Relaxed structures: Rh2CoSb

In Rh2CoSb, one Co atom in 8 was replaced by Ni or Cu. All runs used one cell of 32 atoms, in which the atoms and the lattice relaxed.

Rh2CoSb (I4/mmm), spin-polarized, relaxed in r2SCAN:
{"group": "I4/mmm", "cell": {"a": 4.025, "c": 7.194}, "sites": [["Co", "2a", 0, 0, 0], ["Rh", "4d", 0, 0.5, 0.25], ["Sb", "2b", 0, 0, 0.5]]}

Ni substituting for Co in Rh2CoSb (I4/mmm), 1 in 8, spin-polarized, relaxed in r2SCAN:
{"group": "I4/mmm", "cell": {"a": 8.046, "c": 14.39}, "sites": [["Co", "2b", 0, 0, 0.5], ["Co", "4c", 0, 0.5, 0], ["Co", "8f", 0.25, 0.25, 0.25], ["Ni", "2a", 0, 0, 0], ["Rh", "16n", 0, 0.2491, 0.1241], ["Rh", "16n", 0, 0.2499, 0.3746], ["Sb", "4d", 0, 0.5, 0.25], ["Sb", "4e", 0, 0, 0.2498], ["Sb", "8h", 0.249, 0.249, 0.5]]}

Ni substituting for Co in Rh2CoSb (I4/mmm), 1 in 8, spin-polarized, relaxed in PBEsol:
{"group": "I4/mmm", "cell": {"a": 7.907, "c": 14.53}, "sites": [["Co", "2b", 0, 0, 0.5], ["Co", "4c", 0, 0.5, 0], ["Co", "8f", 0.25, 0.25, 0.25], ["Ni", "2a", 0, 0, 0], ["Rh", "16n", 0, 0.2498, 0.3754], ["Rh", "16n", 0, 0.2509, 0.1256], ["Sb", "4d", 0, 0.5, 0.25], ["Sb", "4e", 0, 0, 0.2502], ["Sb", "8h", 0.2496, 0.2496, 0]]}

Cu substituting for Co in Rh2CoSb (I4/mmm), 1 in 8, spin-polarized, relaxed in r2SCAN:
{"group": "I4/mmm", "cell": {"a": 8.085, "c": 14.283}, "sites": [["Co", "2b", 0, 0, 0.5], ["Co", "4c", 0, 0.5, 0], ["Co", "8f", 0.25, 0.25, 0.25], ["Cu", "2a", 0, 0, 0], ["Rh", "16n", 0, 0.2494, 0.375], ["Rh", "16n", 0, 0.2517, 0.1253], ["Sb", "4d", 0, 0.5, 0.25], ["Sb", "4e", 0, 0, 0.2492], ["Sb", "8h", 0.2492, 0.2492, 0.5]]}

Cu substituting for Co in Rh2CoSb (I4/mmm), 1 in 8, spin-polarized, relaxed in PBEsol:
{"group": "I4/mmm", "cell": {"a": 7.932, "c": 14.472}, "sites": [["Co", "2b", 0, 0, 0.5], ["Co", "4c", 0, 0.5, 0], ["Co", "8f", 0.25, 0.25, 0.25], ["Cu", "2a", 0, 0, 0], ["Rh", "16n", 0, 0.2492, 0.3746], ["Rh", "16n", 0, 0.2531, 0.1254], ["Sb", "4d", 0, 0.5, 0.25], ["Sb", "4e", 0, 0, 0.2485], ["Sb", "8h", 0.2487, 0.2487, 0.5]]}
